Relaxed point defects in Au2ZnSiTe4 (I-4)

Each is one defect in a periodic cell, named by the atoms that it adds and removes. Nearby atoms may have rearranged, and its site needn't be the most stable one. Unless it was free, the lattice is the bulk crystal's, which may come from another functional.

One interstitial H atom (Au12HSi6Te24Zn6, charge +1), loosely relaxed in r2SCAN:
49
Lattice="3.1073 -9.3219 -6.0476 3.1073 9.3219 -6.0476 9.3219 -3.1073 6.0476" pbc="T T T"
Au 6.223 -3.084 -9.108
Zn 9.36 -0.05 -9.002
Au 5.793 3.405 -8.728
Te 4.707 -4.773 -7.608
Te 4.653 1.305 -7.559
Te 7.73 -1.491 -7.533
Si 6.282 -6.158 -6.169
Au 3.196 -3.098 -6.072
Si 6.244 -0.031 -6.059
Au 3.194 3.116 -6.118
Au 9.396 -3.123 -6.043
Te 4.892 -7.865 -4.765
Te 7.673 -4.699 -4.597
Te 13.863 -4.737 -4.599
Te 4.76 -1.485 -4.562
Te 10.963 -1.474 -4.567
Te 7.667 1.515 -4.598
Te 4.761 4.721 -4.591
H 3.929 -6.673 -3.791
Au 9.321 -6.205 -3.08
Zn 12.352 -3.18 -3.12
Zn 6.199 -3.117 -3.082
Au 3.067 0.041 -3.064
Zn 6.22 3.113 -3.076
Au 9.269 0.023 -3.02
Te 10.822 -10.763 -1.559
Te 7.851 -7.876 -1.515
Te 10.819 -4.596 -1.508
Te 4.642 -4.543 -1.454
Te 1.592 -1.657 -1.543
Te 7.804 -1.687 -1.531
Te 4.631 1.649 -1.539
Te 10.844 1.642 -1.534
Te 7.825 4.541 -1.532
Si 9.327 -3.116 -0.053
Si 9.332 3.083 -0.069
Au 12.34 6.175 -0.08
Si 9.324 -9.357 -0.039
Au 6.29 -6.247 0.033
Si 3.085 -3.087 -0.031
Au 6.25 -0.013 -0.017
Te 10.739 -7.748 1.395
Te 4.538 -1.569 1.439
Te 10.786 -1.583 1.401
Te 7.872 1.612 1.435
Te 7.855 -4.562 1.469
Zn 9.328 -0.012 2.93
Zn 9.282 -6.187 2.975
Au 6.151 -3.07 2.988

One interstitial H atom (Au12HSi6Te24Zn6, charge -1), relaxed in r2SCAN:
49
Lattice="3.1073 -9.3219 -6.0476 3.1073 9.3219 -6.0476 9.3219 -3.1073 6.0476" pbc="T T T"
Au 6.286 -0.067 -11.838
Au 6.326 -3.01 -9.037
Au 6.136 3.238 -8.896
Te 4.681 -4.645 -7.59
Te 7.814 -1.42 -7.46
Te 4.676 1.453 -7.483
Si 5.726 -6.717 -6.526
Si 6.24 0.009 -6.061
Au 3.062 3.134 -5.962
Au 9.29 -3.259 -5.83
Te 7.484 -4.855 -4.707
Te 4.85 -1.564 -4.615
Te 10.991 -1.508 -4.569
Te 7.688 1.543 -4.583
Te 4.785 4.75 -4.562
Te 13.84 -4.75 -4.524
Te 4.698 -7.682 -4.368
Au 9.229 -6.042 -3.123
Zn 6.365 -3.191 -3.111
Au 3.267 -0.038 -3.111
Zn 6.251 -9.279 -2.976
Zn 12.432 -3.097 -3.016
Au 9.356 0.038 -3.047
Zn 6.26 3.152 -3.039
Te 7.896 -7.835 -1.481
Te 10.806 -4.53 -1.492
Te 7.852 -1.662 -1.519
Te 1.645 -1.587 -1.465
Te 4.736 1.616 -1.543
Te 10.844 1.687 -1.481
Te 7.849 4.597 -1.482
Te 10.93 -10.719 -1.397
Te 4.669 -4.479 -1.45
H 1.758 1.706 -1.309
Si 9.346 -9.308 0.012
Au 6.302 -6.189 0.033
Au 12.366 -6.166 0.015
Si 3.133 -3.06 0.009
Si 9.349 -3.061 0.004
Au 6.286 -0.067 0.027
Si 9.302 3.101 -0.013
Te 10.757 -7.771 1.531
Te 7.891 -4.535 1.521
Te 4.569 -1.565 1.528
Te 7.819 1.653 1.473
Te 10.774 -1.596 1.555
Zn 9.319 0.122 3.009
Zn 9.34 -6.14 3.064
Au 6.281 -2.995 3.112
